Relaxed structures from a DFT study of interstitial H near the interface of Si4O5N2 on Si(001)

They can include metastable forms and reference structures, such as a clean host or a free molecule. Learned potentials proposed many of the starting structures, and made any amorphous part.

A periodic cell (H7N22O54Si154, charge +1), relaxed in r2SCAN:
237
Lattice="11.5491 0 0 0 11.5491 0 -0.5436 -0.5228 28.8671" pbc="T T T"
O 10.911 7.296 0.168
O 3.304 11.325 0.323
O 0.396 11.351 0.3
Si 10.302 11.417 0.499
Si 9.295 3.843 0.574
O 5.151 6.023 0.594
Si 4.945 11.25 0.629
Si 2.196 3.556 0.66
Si 4.571 7.533 0.655
Si 5.198 3.282 0.831
Si 9.466 7.447 1.009
Si 2.27 7.588 1.012
Si 1.846 11.351 1.12
Si 9.558 1.788 1.81
O 5.55 8.07 1.844
Si 5.471 5.236 2.039
Si 1.788 5.527 2.021
Si 9.548 9.581 1.959
Si 5.484 1.455 2.138
Si 1.835 1.826 2.234
Si 9.374 5.516 2.232
Si 5.53 9.662 2.289
Si 1.815 9.422 2.376
Si 7.581 1.722 3.263
Si 11.349 1.861 3.41
Si 7.386 5.607 3.419
Si 11.399 5.561 3.427
Si 7.613 9.655 3.389
Si 3.644 5.562 3.504
Si 11.334 9.457 3.511
Si 3.694 1.726 3.631
Si 3.683 9.567 3.739
Si 7.491 3.651 4.733
Si 7.493 7.613 4.703
Si 7.578 -0.063 4.817
Si 11.349 7.501 4.81
Si 11.357 11.45 4.78
Si 3.693 3.689 4.913
Si 11.373 3.705 4.858
Si 3.692 7.514 4.872
Si 3.635 11.45 5.05
Si 9.4 7.536 6.135
Si 9.471 -0.102 6.19
Si 1.74 3.687 6.234
Si 5.638 3.676 6.212
Si 9.408 3.704 6.16
Si 1.728 7.538 6.184
Si 5.634 7.56 6.181
Si 5.652 11.431 6.217
Si 1.66 -0.109 6.251
Si 5.642 5.631 7.548
Si 9.41 5.634 7.538
Si 1.7 9.48 7.531
Si 5.61 9.487 7.546
Si 9.436 9.484 7.506
Si 1.716 1.786 7.609
Si 5.619 1.772 7.589
Si 9.447 1.798 7.568
Si 1.737 5.633 7.574
Si 3.673 1.76 8.916
Si 7.528 1.767 8.94
Si 3.691 5.64 8.91
Si 7.525 5.636 8.947
Si 11.346 5.638 8.921
Si 3.641 9.504 8.863
Si 7.529 9.499 8.904
Si 11.348 9.492 8.898
Si 11.357 1.787 8.955
Si 3.654 7.606 10.245
Si -0.184 -0.154 10.306
Si 3.652 -0.161 10.276
Si 7.514 -0.151 10.315
Si -0.184 3.704 10.29
Si 3.679 3.685 10.255
Si 7.512 3.688 10.276
Si -0.184 7.595 10.266
Si 7.521 7.592 10.272
Si 1.764 3.669 11.627
Si 5.587 3.693 11.63
Si 9.429 3.651 11.616
Si 1.74 7.575 11.642
Si 9.451 7.619 11.619
Si 5.574 7.673 11.603
Si 1.756 -0.163 11.676
Si 5.554 -0.15 11.658
Si 9.446 -0.146 11.676
Si 9.458 5.628 12.83
Si 5.533 5.709 12.841
Si 1.751 5.603 12.946
Si 1.738 1.763 13.046
Si 5.553 1.765 13.019
Si 9.429 1.766 13.054
Si 1.796 9.474 13.071
Si 5.61 9.536 13.107
Si 9.434 9.505 13.068
Si 7.504 5.785 14.047
Si -0.225 5.468 14.22
Si 3.685 5.704 14.298
Si -0.188 1.709 14.427
Si 7.469 1.728 14.387
Si 3.655 1.821 14.435
Si -0.163 9.435 14.384
Si 3.705 9.477 14.52
Si 7.547 9.633 14.515
Si 7.304 3.864 15.284
Si -0.152 7.383 15.518
Si 7.518 7.56 15.594
Si 3.613 3.832 15.729
Si -0.206 -0.234 15.812
Si 3.735 -0.09 15.825
Si 11.238 3.633 15.786
Si 3.745 7.499 15.875
Si 7.614 -0.012 16.064
Si 9.036 3.871 16.751
Si 5.615 4.458 16.815
Si 9.47 7.093 16.782
Si 1.651 4.484 16.914
Si 1.676 6.972 16.912
Si 1.736 0.096 17.046
H 1.688 1.615 17.004
Si 5.78 6.809 16.965
Si 5.579 -0.046 17.323
N 9.273 5.434 17.413
Si 9.668 -0.043 17.49
O 8.297 2.765 17.79
H 1.824 2.552 17.967
O 1.349 7.872 18.243
O 5.357 10.103 18.217
N 5.644 1.337 18.45
O 1.896 3.437 18.447
O 6.026 3.946 18.358
N 9.768 7.634 18.421
O 10.251 1.115 18.543
O 6.276 6.975 18.523
O 9.476 10.234 18.482
Si 6.897 2.597 18.621
Si 9.688 6.006 18.95
Si 1.847 -0.096 19.403
O 11.13 5.441 19.448
Si 9.381 8.93 19.436
N 3.561 -0.121 19.638
O 3.412 8.654 19.569
Si 4.435 9.92 19.566
Si 1.806 8.369 19.709
Si 4.551 1.294 19.819
Si 7.132 7.053 19.904
N 1.035 1.444 19.996
N 7.795 8.656 20.026
Si 10.84 1.296 20.06
O 7.408 2.309 20.12
Si 1.907 2.961 20.132
N 8.481 5.913 20.13
N 1.182 9.972 20.093
N 3.485 2.505 20.597
O 1.359 7.087 20.68
O 7.561 -0.312 20.81
Si 0.425 5.711 20.812
O 10.37 9.002 20.777
O 5.413 9.694 20.827
O 10.578 -0.033 20.924
O 10.154 2.493 20.911
O 1.344 4.302 20.89
H 6.136 6.821 20.949
Si 7.019 9.735 21.088
Si 7.063 1.174 21.25
Si -0.118 10.175 21.216
N 5.38 1.15 21.363
Si 9.007 5.639 21.742
N 10.751 5.851 22.032
H 2.922 0.499 22.107
Si 3.902 1.587 22.115
O 8.618 4.148 22.228
Si 9.258 2.671 22.285
O 8.011 1.639 22.47
O 8.099 6.701 22.553
O 7.324 9.271 22.619
O 0.531 10.379 22.691
Si 7.231 7.815 23.335
O 5.643 7.43 23.371
O 10.193 2.456 23.57
O 3.957 2.043 23.67
Si 10.962 6.158 23.73
H 1.149 4.618 23.814
O 10.816 7.745 24.067
Si 1.008 10.895 24.188
H 7.071 4.375 24.341
N 0.861 5.451 24.313
O 3.229 8.096 24.337
O 2.518 -0.066 24.377
O 9.637 5.536 24.449
O 0.063 0.568 24.641
Si 4.707 7.512 24.694
Si 3.583 1.033 24.945
N 7.84 7.746 24.93
Si 10.489 1.676 24.958
N 0.878 9.487 25.138
N 7.105 4.95 25.17
Si 8.382 6.08 25.329
Si 10.905 8.755 25.347
O 4.918 0.266 25.433
O 4.597 6.026 25.372
O 9.791 9.92 25.422
Si 2.2 8.505 25.547
O 9.205 0.925 25.596
N 5.38 8.617 25.827
O 10.996 2.799 25.987
Si 1.348 5.548 25.975
Si 7.061 8.83 26.046
N 7.275 10.552 26.027
O 3.025 1.948 26.151
Si 5.728 5.143 26.17
O 1.804 7.078 26.207
Si 8.902 11.017 26.241
O 2.476 4.467 26.396
Si 5.938 -0.083 26.667
O 10.873 7.912 26.718
O 2.962 9.381 26.658
N 5.095 3.67 26.796
Si 3.402 3.289 27.026
N 0.007 5.258 27.021
N 8.869 6.147 26.951
Si 4.456 9.101 27.18
O 6.495 1.299 27.308
Si -0.393 3.62 27.365
O 6.291 6.035 27.416
Si 10.457 6.51 27.434
O 7.458 8.378 27.56
O 9.233 11.015 27.831
Si 6.081 2.754 27.932
N 5.103 10.537 27.889
Si 7.624 6.79 27.955
O 0.728 2.827 28.202
O 4.375 7.885 28.223
O 9.895 3.601 28.339
O 7.435 3.452 28.474
H 1.208 7.312 28.524
N 3.192 2.99 28.739

A periodic cell (H7N22O54Si154, charge -1), relaxed in r2SCAN:
237
Lattice="11.5491 0 0 0 11.5491 0 -0.5436 -0.5228 28.8671" pbc="T T T"
O 10.908 7.335 0.163
O 0.385 11.341 0.311
O 3.292 11.309 0.325
Si 10.29 11.393 0.516
Si 9.294 3.846 0.586
O 5.135 6.022 0.59
Si 4.561 7.536 0.642
Si 4.938 11.246 0.614
Si 2.212 3.56 0.665
Si 5.21 3.286 0.824
Si 9.463 7.452 1.005
Si 2.266 7.583 1.021
Si 1.838 11.344 1.125
Si 9.56 1.78 1.811
O 5.57 8.077 1.805
Si 5.468 5.239 2.037
Si 1.793 5.522 2.031
Si 9.545 9.57 1.984
Si 5.486 1.452 2.125
Si 1.84 1.821 2.233
Si 9.364 5.521 2.237
Si 5.534 9.66 2.276
Si 1.812 9.416 2.385
Si 7.582 1.711 3.262
Si 11.353 1.848 3.411
Si 11.396 5.548 3.429
Si 7.38 5.608 3.426
Si 7.607 9.647 3.4
Si 3.649 5.555 3.511
Si 11.336 9.443 3.526
Si 3.701 1.712 3.628
Si 3.691 9.554 3.735
Si 7.494 3.642 4.732
Si 7.492 7.606 4.716
Si 7.581 -0.07 4.825
Si 11.354 7.485 4.819
Si 11.364 11.439 4.788
Si 3.7 3.674 4.914
Si 11.376 3.691 4.859
Si 3.699 7.505 4.879
Si 3.646 11.435 5.05
Si 9.406 7.522 6.142
Si 1.746 3.669 6.235
Si 5.644 3.659 6.215
Si 9.412 3.688 6.163
Si 1.735 7.522 6.19
Si 5.638 7.547 6.195
Si 5.658 11.416 6.228
Si 9.477 11.433 6.197
Si 1.671 11.423 6.255
Si 9.419 5.616 7.543
Si 1.711 9.463 7.539
Si 9.446 9.468 7.515
Si 1.726 1.769 7.615
Si 5.627 1.757 7.599
Si 9.455 1.783 7.576
Si 1.746 5.613 7.576
Si 5.65 5.611 7.552
Si 5.619 9.472 7.561
Si 3.681 1.742 8.926
Si 3.7 5.614 8.911
Si 11.357 5.616 8.927
Si 3.65 9.482 8.878
Si 7.542 9.477 8.916
Si 11.36 9.472 8.909
Si 7.539 1.748 8.95
Si 11.367 1.767 8.963
Si 7.535 5.614 8.951
Si 3.669 7.573 10.25
Si -0.17 -0.175 10.317
Si 3.663 -0.18 10.289
Si 7.529 -0.172 10.326
Si -0.17 3.684 10.301
Si 3.684 3.667 10.265
Si 7.526 3.671 10.285
Si -0.168 7.57 10.274
Si 7.537 7.565 10.281
Si 1.774 3.644 11.646
Si 9.443 3.632 11.627
Si 5.597 3.677 11.632
Si 1.76 7.535 11.649
Si 5.588 7.641 11.609
Si 9.468 7.582 11.631
Si 1.769 -0.185 11.693
Si 5.569 -0.172 11.668
Si 9.461 -0.169 11.69
Si 9.494 5.597 12.861
Si 5.548 5.683 12.858
Si 5.563 1.753 13.017
Si 1.759 5.573 12.976
Si 1.747 1.74 13.07
Si 9.452 1.748 13.065
Si 1.823 9.434 13.069
Si 5.616 9.503 13.107
Si 9.454 9.469 13.07
Si 7.526 5.75 14.061
Si -0.203 5.408 14.278
Si 3.703 5.669 14.316
Si 7.479 1.719 14.376
Si 3.679 1.796 14.445
Si -0.133 9.377 14.37
Si -0.178 1.679 14.46
Si 3.722 9.45 14.537
Si 7.553 9.601 14.503
Si 7.361 3.84 15.319
Si -0.12 7.346 15.544
Si 7.534 7.531 15.598
Si 3.624 3.801 15.742
Si 3.727 -0.111 15.836
Si -0.174 11.244 15.779
Si -0.245 3.58 15.873
Si 3.736 7.464 15.891
Si 7.607 -0.035 16.018
Si 9.101 3.835 16.798
Si 5.634 4.421 16.813
Si 9.488 7.075 16.797
Si 1.729 0.144 17.04
H 1.694 1.644 16.994
Si 5.787 6.777 16.961
Si 1.685 6.878 16.962
Si 1.73 4.369 17.08
Si 5.589 -0.061 17.32
Si 9.655 -0.11 17.39
N 9.31 5.419 17.431
O 8.307 2.763 17.82
O 5.384 10.082 18.21
O 10.247 1.05 18.331
O 1.37 7.83 18.269
N 5.679 1.317 18.443
O 6.035 3.93 18.361
N 9.75 7.633 18.431
O 9.31 10.181 18.356
O 2.109 3.743 18.546
O 6.298 6.946 18.515
Si 6.91 2.583 18.642
Si 9.717 6.006 18.97
H 11.059 3.002 19.104
Si 1.864 -0.044 19.392
Si 9.344 8.958 19.409
O 11.174 5.518 19.462
N 3.589 -0.121 19.602
O 3.423 8.652 19.566
Si 4.439 9.922 19.554
Si 1.807 8.384 19.729
Si 4.563 1.297 19.809
Si 10.907 1.653 19.796
N 1.158 1.481 19.932
Si 7.142 7.028 19.904
Si 1.97 3.031 20.01
N 7.783 8.632 20.048
N 8.494 5.891 20.14
N 1.213 9.997 20.085
O 7.389 2.309 20.154
O 10.664 0.147 20.605
N 3.547 2.541 20.577
O 1.369 7.112 20.731
O 10.324 9.162 20.726
O 7.575 -0.321 20.846
Si 0.472 5.696 20.832
O 5.413 9.687 20.825
H 6.143 6.775 20.943
O 10.092 2.452 21.047
O 1.367 4.302 20.958
Si 7.014 9.73 21.092
Si -0.157 10.373 21.079
Si 7.048 1.162 21.277
N 5.37 1.103 21.369
Si 9.007 5.606 21.75
N 10.749 5.828 22.041
H 2.89 0.554 22.089
Si 3.893 1.62 22.072
Si 9.196 2.658 22.342
O 8.56 4.157 22.304
O 7.92 1.649 22.543
O 8.121 6.698 22.571
O 7.303 9.265 22.634
O 0.405 10.549 22.63
Si 7.233 7.803 23.324
O 5.646 7.401 23.37
O 3.957 2.063 23.65
O 10.074 2.488 23.686
Si 10.954 6.146 23.719
H 1.237 4.701 23.758
O 10.784 7.733 24.063
Si 0.946 10.955 24.122
O 2.466 -0.021 24.349
H 7.09 4.374 24.35
N 0.858 5.453 24.32
O 3.226 8.09 24.305
O 9.653 5.53 24.491
O 0.023 0.592 24.716
Si 4.698 7.503 24.675
Si 3.556 1.057 24.9
N 7.823 7.743 24.936
Si 10.441 1.694 25.021
N 0.859 9.504 25.047
N 7.111 4.95 25.181
Si 8.384 6.086 25.328
Si 10.893 8.768 25.31
O 4.874 0.262 25.421
O 4.593 6.024 25.377
O 9.77 9.925 25.422
Si 2.178 8.53 25.487
O 9.179 0.932 25.701
N 5.357 8.613 25.816
Si 1.349 5.572 25.968
Si 7.036 8.825 26.038
N 7.248 10.547 26.025
O 3.019 1.973 26.128
O 10.957 2.813 26.054
Si 5.731 5.147 26.167
O 1.795 7.111 26.186
Si 8.878 10.999 26.263
O 2.479 4.5 26.423
Si 5.904 -0.087 26.641
O 2.935 9.408 26.608
O 10.876 7.946 26.705
N 5.097 3.675 26.796
Si 3.4 3.298 27.014
N 0.014 5.294 27.031
N 8.868 6.171 26.957
Si 4.416 9.104 27.151
O 6.462 1.288 27.298
Si -0.392 3.662 27.394
O 6.286 6.031 27.427
Si 10.458 6.548 27.424
O 7.424 8.384 27.562
Si 6.084 2.751 27.918
N 5.074 10.531 27.872
O 9.196 10.94 27.859
Si 7.617 6.801 27.953
O 0.733 2.856 28.218
O 4.315 7.889 28.199
O 7.462 3.419 28.444
O 9.927 3.676 28.414
H 1.213 7.307 28.529
N 3.201 2.984 28.734

A periodic cell (H7N22O54Si154, charge -1), relaxed in r2SCAN:
237
Lattice="11.5491 0 0 0 11.5491 0 -0.5436 -0.5228 28.8671" pbc="T T T"
O 10.908 7.29 0.149
O 3.301 11.329 0.327
O 0.393 11.354 0.306
Si 10.297 11.412 0.508
Si 9.297 3.844 0.561
O 5.149 6.029 0.592
Si 4.945 11.257 0.623
Si 2.202 3.568 0.661
Si 4.57 7.54 0.652
Si 5.196 3.29 0.818
Si 9.465 7.446 0.991
Si 2.27 7.592 1.012
Si 1.844 11.356 1.124
Si 9.558 1.791 1.808
O 5.547 8.075 1.843
Si 5.47 5.239 2.036
Si 1.793 5.532 2.026
Si 9.551 9.573 1.961
Si 5.483 1.463 2.13
Si 1.838 1.833 2.234
Si 9.376 5.517 2.221
Si 5.531 9.668 2.286
Si 1.816 9.425 2.378
Si 7.58 1.723 3.261
Si 11.35 1.862 3.409
Si 7.389 5.605 3.415
Si 11.398 5.56 3.425
Si 7.614 9.652 3.39
Si 3.649 5.564 3.507
Si 11.336 9.454 3.514
Si 3.697 1.727 3.631
Si 3.686 9.569 3.74
Si 7.491 3.651 4.735
Si 7.494 7.61 4.705
Si 7.578 -0.065 4.817
Si 11.349 7.497 4.812
Si 11.357 11.45 4.781
Si 3.695 3.689 4.916
Si 11.371 3.705 4.858
Si 3.695 7.516 4.875
Si 3.637 11.45 5.053
Si 9.401 7.533 6.138
Si 9.471 -0.104 6.193
Si 1.738 3.685 6.235
Si 5.639 3.674 6.218
Si 9.408 3.702 6.165
Si 1.729 7.533 6.186
Si 5.636 7.557 6.186
Si 5.653 11.428 6.224
Si 1.66 -0.112 6.252
Si 9.411 5.631 7.544
Si 1.699 9.475 7.531
Si 9.437 9.48 7.511
Si 1.714 1.784 7.611
Si 5.62 1.769 7.597
Si 9.447 1.795 7.573
Si 1.737 5.629 7.579
Si 5.643 5.628 7.556
Si 5.611 9.482 7.553
Si 3.669 1.756 8.92
Si 7.53 1.763 8.949
Si 3.69 5.634 8.918
Si 11.347 5.634 8.93
Si 3.638 9.494 8.866
Si 7.531 9.491 8.913
Si 11.351 9.487 8.904
Si 11.357 1.783 8.961
Si 7.527 5.633 8.955
Si -0.182 -0.159 10.313
Si 3.645 -0.169 10.276
Si 7.516 -0.159 10.324
Si -0.183 3.699 10.299
Si 3.676 3.679 10.263
Si 7.516 3.685 10.284
Si -0.183 7.591 10.277
Si 3.649 7.599 10.255
Si 7.525 7.586 10.287
Si 1.763 3.666 11.641
Si 5.588 3.685 11.633
Si 9.432 3.652 11.628
Si 9.456 7.612 11.638
Si 5.57 7.662 11.61
Si 1.755 -0.171 11.689
Si 5.546 -0.163 11.653
Si 9.45 -0.154 11.686
Si 1.738 7.563 11.661
Si 5.526 5.697 12.848
Si 9.476 5.622 12.856
Si 5.55 1.749 13.013
Si 1.739 5.593 12.975
Si 1.742 1.758 13.057
Si 9.437 1.761 13.058
Si 1.788 9.465 13.089
Si 5.599 9.528 13.108
Si 9.44 9.5 13.087
Si 7.502 5.783 14.042
Si -0.224 5.458 14.276
Si 3.683 5.68 14.313
Si -0.184 1.715 14.44
Si 7.467 1.705 14.374
Si 3.666 1.821 14.442
Si -0.162 9.415 14.42
Si 3.7 9.458 14.534
Si 7.534 9.629 14.512
Si 7.31 3.844 15.249
Si -0.165 7.374 15.578
Si 7.525 7.56 15.581
Si -0.187 -0.225 15.812
Si 3.726 -0.096 15.819
Si -0.275 3.611 15.841
Si 3.604 3.82 15.757
Si 3.716 7.472 15.885
Si 7.622 -0.025 16.068
Si 9.042 3.817 16.718
Si 5.631 4.461 16.789
Si 9.437 7.069 16.833
Si 5.78 6.819 16.946
Si 1.742 0.179 17.037
H 1.726 1.677 17.038
Si 1.662 6.893 16.961
Si 1.687 4.386 17.076
Si 5.573 -0.028 17.312
N 9.2 5.412 17.294
Si 9.692 -0.078 17.501
O 8.237 2.663 17.671
O 5.367 10.13 18.215
O 6.056 3.964 18.331
O 1.422 7.866 18.266
N 5.629 1.36 18.428
N 9.685 7.502 18.447
O 9.579 10.155 18.436
O 1.977 3.695 18.544
O 6.272 7.016 18.499
O 10.206 1.093 18.564
Si 6.895 2.594 18.587
Si 9.687 5.627 18.944
H 9.721 4.126 19.209
Si 1.843 -0.044 19.378
O -0.236 5.745 19.359
Si 9.426 8.842 19.4
N 3.56 -0.084 19.622
O 3.46 8.687 19.595
Si 4.449 9.968 19.57
Si 1.855 8.388 19.728
Si 4.526 1.346 19.793
Si 7.164 7.11 19.865
N 1.028 1.49 19.964
Si 1.893 3.057 20.038
N 7.818 8.716 20.001
Si 10.851 1.296 20.062
O 7.413 2.334 20.091
N 8.437 5.955 20.134
N 1.215 9.999 20.074
N 3.459 2.541 20.58
O 7.582 -0.258 20.828
Si 0.474 5.783 20.786
O 1.456 7.155 20.774
O 10.415 8.964 20.752
O 5.441 9.767 20.829
O 10.603 -0.053 20.911
H 6.152 6.939 20.917
O 10.15 2.437 20.972
O 1.307 4.327 20.961
Si 7.051 9.779 21.066
Si 7.046 1.222 21.235
Si -0.097 10.155 21.175
N 5.364 1.198 21.34
Si 8.996 5.667 21.698
N 10.748 5.889 21.998
H 2.909 0.527 22.097
Si 3.873 1.63 22.073
O 8.642 4.179 22.24
Si 9.237 2.689 22.295
O 7.953 1.701 22.484
O 8.108 6.695 22.596
O 7.34 9.292 22.606
O 0.538 10.348 22.676
Si 7.235 7.836 23.308
O 5.641 7.459 23.366
O 10.138 2.468 23.611
O 3.938 2.059 23.652
H 1.324 4.823 23.682
Si 10.954 6.172 23.683
O 10.791 7.76 24.051
Si 1 10.886 24.154
H 7.067 4.41 24.308
N 0.854 5.474 24.296
O 3.221 8.102 24.341
O 2.506 -0.063 24.375
O 9.666 5.549 24.473
O 0.041 0.55 24.615
Si 4.706 7.528 24.68
Si 3.574 1.046 24.912
N 7.828 7.764 24.923
Si 10.485 1.668 24.956
N 0.872 9.489 25.135
N 7.11 4.96 25.156
Si 8.385 6.099 25.299
Si 10.898 8.756 25.329
O 4.908 0.276 25.42
O 4.6 6.038 25.36
O 9.783 9.918 25.436
Si 2.189 8.505 25.547
O 9.212 0.928 25.637
N 5.37 8.63 25.825
Si 1.341 5.554 25.948
O 11.027 2.768 25.998
Si 7.052 8.838 26.035
N 7.267 10.561 26.028
O 3.028 1.952 26.14
Si 5.733 5.153 26.151
O 1.813 7.077 26.222
Si 8.896 11.015 26.251
O 2.471 4.474 26.384
Si 5.926 -0.073 26.65
O 10.876 7.911 26.706
O 2.95 9.382 26.664
N 5.094 3.682 26.784
N 8.859 6.16 26.935
Si 3.399 3.296 27.006
N 0.001 5.258 26.998
Si 4.447 9.109 27.174
O 6.484 1.306 27.3
Si -0.392 3.621 27.351
O 6.284 6.037 27.41
Si 10.449 6.51 27.409
O 7.442 8.387 27.556
O 9.215 10.994 27.847
Si 6.075 2.763 27.918
Si 7.618 6.798 27.937
N 5.093 10.548 27.881
O 0.718 2.843 28.22
O 4.376 7.898 28.227
O 9.886 3.605 28.317
O 7.429 3.453 28.472
H 1.203 7.312 28.526
N 3.19 2.999 28.726

A periodic cell (H7N22O54Si154, charge -1), relaxed in r2SCAN:
237
Lattice="11.5491 0 0 0 11.5491 0 -0.5436 -0.5228 28.8671" pbc="T T T"
O 10.929 7.282 0.141
O 0.404 11.345 0.297
O 3.312 11.319 0.318
Si 10.308 11.409 0.487
Si 2.209 3.557 0.633
Si 9.315 3.838 0.56
O 5.165 6.02 0.592
Si 4.584 7.53 0.646
Si 4.956 11.243 0.61
Si 5.212 3.283 0.812
Si 9.484 7.436 0.976
Si 2.282 7.585 1
Si 1.855 11.347 1.114
Si 9.568 1.782 1.802
O 5.55 8.066 1.846
Si 9.559 9.567 1.946
Si 5.481 5.23 2.036
Si 1.798 5.522 2.009
Si 5.49 1.453 2.122
Si 1.845 1.827 2.22
Si 9.382 5.514 2.218
Si 5.537 9.66 2.283
Si 1.824 9.417 2.37
Si 7.587 1.717 3.256
Si 11.359 1.855 3.403
Si 7.397 5.603 3.415
Si 11.406 5.555 3.42
Si 7.622 9.647 3.382
Si 3.651 5.556 3.499
Si 11.341 9.45 3.505
Si 3.702 1.721 3.621
Si 3.69 9.564 3.737
Si 7.497 3.646 4.732
Si 7.497 7.608 4.704
Si 7.583 -0.07 4.813
Si 11.354 7.495 4.808
Si 11.362 11.444 4.779
Si 3.697 3.682 4.911
Si 11.377 3.699 4.854
Si 3.696 7.51 4.871
Si 3.639 11.447 5.049
Si 9.405 7.531 6.137
Si 9.474 -0.108 6.193
Si 1.742 3.68 6.235
Si 5.641 3.67 6.215
Si 9.413 3.697 6.163
Si 1.732 7.532 6.186
Si 5.637 7.554 6.185
Si 5.655 11.425 6.221
Si 1.664 11.434 6.254
Si 9.412 5.628 7.543
Si 1.701 9.474 7.537
Si 9.437 9.478 7.515
Si 1.716 1.78 7.616
Si 5.62 1.766 7.598
Si 9.447 1.791 7.576
Si 1.737 5.627 7.578
Si 5.641 5.625 7.555
Si 5.61 9.481 7.555
Si 3.671 1.754 8.927
Si 3.688 5.633 8.919
Si 11.347 5.632 8.931
Si 3.639 9.496 8.877
Si 7.529 9.49 8.918
Si 11.35 9.486 8.91
Si 7.528 1.761 8.954
Si 11.357 1.78 8.967
Si 7.525 5.631 8.953
Si -0.185 -0.161 10.322
Si 3.645 -0.167 10.292
Si 7.512 -0.16 10.334
Si -0.186 3.699 10.305
Si 3.671 3.68 10.269
Si 7.51 3.687 10.288
Si -0.185 7.587 10.281
Si 3.647 7.596 10.261
Si 7.519 7.581 10.29
Si 1.758 3.663 11.65
Si 5.582 3.694 11.641
Si 9.425 3.652 11.633
Si 9.451 7.607 11.641
Si 5.567 7.659 11.621
Si 1.751 -0.169 11.703
Si 5.547 -0.158 11.676
Si 9.446 -0.154 11.698
Si 1.735 7.56 11.667
Si 9.47 5.62 12.866
Si 5.511 5.7 12.872
Si 5.541 1.767 13.027
Si 1.738 5.591 12.982
Si 1.728 1.76 13.077
Si 9.429 1.766 13.068
Si 1.788 9.461 13.096
Si 5.593 9.522 13.125
Si 9.436 9.492 13.092
Si 7.496 5.784 14.057
Si -0.226 5.446 14.281
Si 3.665 5.679 14.344
Si 7.459 1.731 14.389
Si -0.166 9.409 14.423
Si -0.204 1.717 14.463
Si 3.656 1.824 14.456
Si 7.534 9.63 14.525
Si 3.693 9.451 14.552
Si 7.307 3.864 15.295
Si -0.129 7.361 15.577
Si 7.502 7.558 15.605
Si -0.204 -0.238 15.818
Si 3.716 -0.097 15.823
Si 3.571 3.815 15.786
Si -0.279 3.621 15.869
Si 3.692 7.47 15.924
Si 7.594 -0.007 16.066
Si 9.043 3.87 16.762
Si 5.599 4.448 16.809
Si 9.457 7.095 16.793
Si 1.73 0.182 17.026
H 1.705 1.679 16.987
Si 5.756 6.802 16.97
Si 1.652 6.876 17.039
Si 1.672 4.363 17.156
Si 5.551 -0.039 17.332
N 9.242 5.443 17.411
Si 9.653 -0.042 17.484
O 8.278 2.76 17.779
O 5.329 10.114 18.226
O 1.328 7.877 18.295
N 5.624 1.351 18.438
O 6.022 3.958 18.352
N 9.744 7.643 18.422
O 9.405 10.229 18.447
O 10.215 1.102 18.542
O 6.259 6.958 18.524
Si 6.879 2.601 18.615
O 1.94 3.595 18.576
Si 9.695 6.005 18.956
Si 1.807 -0.026 19.363
O 11.108 5.42 19.42
Si 9.344 8.94 19.431
N 3.529 -0.086 19.616
O 3.352 8.712 19.603
Si 4.386 9.954 19.574
Si 4.51 1.329 19.808
H 1.895 5.716 19.762
Si 1.727 8.45 19.765
Si 7.123 7.04 19.905
N 1.001 1.446 19.969
N 7.754 8.659 20.014
N 1.114 10.073 20.039
Si 10.826 1.315 20.057
O 7.38 2.321 20.115
Si 1.853 2.994 20.101
N 8.471 5.916 20.122
N 3.449 2.51 20.599
Si 0.662 5.717 20.644
O 7.538 -0.299 20.815
O 10.294 9.078 20.775
O 5.382 9.722 20.829
O 10.088 2.506 20.87
O 1.115 7.443 20.887
O 10.534 0.018 20.966
H 6.127 6.811 20.952
O 1.141 4.071 21.106
Si 6.989 9.746 21.073
Si 7.032 1.189 21.247
Si -0.152 10.218 21.193
N 5.352 1.16 21.354
Si 9.089 5.652 21.711
N 10.805 5.858 21.963
H 2.899 0.507 22.118
Si 3.864 1.609 22.087
O 8.625 4.179 22.237
Si 9.239 2.692 22.257
O 7.974 1.674 22.466
O 8.146 6.707 22.543
O 7.306 9.276 22.607
O 0.515 10.392 22.679
Si 7.26 7.809 23.298
O 5.67 7.409 23.361
O 10.173 2.431 23.546
Si 11.001 6.162 23.629
O 3.951 2.046 23.661
H 1.298 4.748 23.678
O 10.83 7.746 24.042
Si 1.01 10.893 24.16
H 7.094 4.402 24.293
N 0.889 5.456 24.276
O 3.251 8.087 24.327
O 2.523 -0.075 24.38
O 9.698 5.548 24.439
O 0.072 0.562 24.653
Si 4.729 7.502 24.671
Si 3.59 1.031 24.917
Si 10.488 1.671 24.926
N 7.859 7.746 24.908
N 7.142 4.947 25.145
N 0.895 9.483 25.123
Si 8.426 6.081 25.281
Si 10.923 8.742 25.313
O 4.927 0.261 25.419
O 4.623 6.017 25.36
O 9.807 9.909 25.419
Si 2.212 8.495 25.527
O 9.211 0.918 25.59
N 5.397 8.607 25.814
Si 1.363 5.541 25.922
O 10.982 2.788 25.975
Si 7.08 8.82 26.019
N 7.287 10.544 26.018
O 3.05 1.936 26.148
Si 5.764 5.136 26.141
O 1.827 7.068 26.2
Si 8.917 11.008 26.224
O 2.495 4.465 26.374
Si 5.947 -0.091 26.645
O 10.894 7.913 26.702
O 2.975 9.362 26.651
N 5.119 3.667 26.778
N 8.89 6.142 26.92
Si 3.421 3.289 26.997
N 0.029 5.253 26.99
Si 4.471 9.089 27.16
O 6.501 1.286 27.302
Si -0.381 3.621 27.334
O 6.313 6.016 27.405
Si 10.479 6.505 27.397
O 7.473 8.37 27.54
O 9.239 11.007 27.823
Si 6.097 2.748 27.911
Si 7.648 6.781 27.919
N 5.113 10.528 27.875
O 0.741 2.826 28.179
O 4.401 7.883 28.221
O 9.925 3.612 28.342
O 7.457 3.434 28.457
H 1.22 7.311 28.513
N 3.208 2.996 28.72
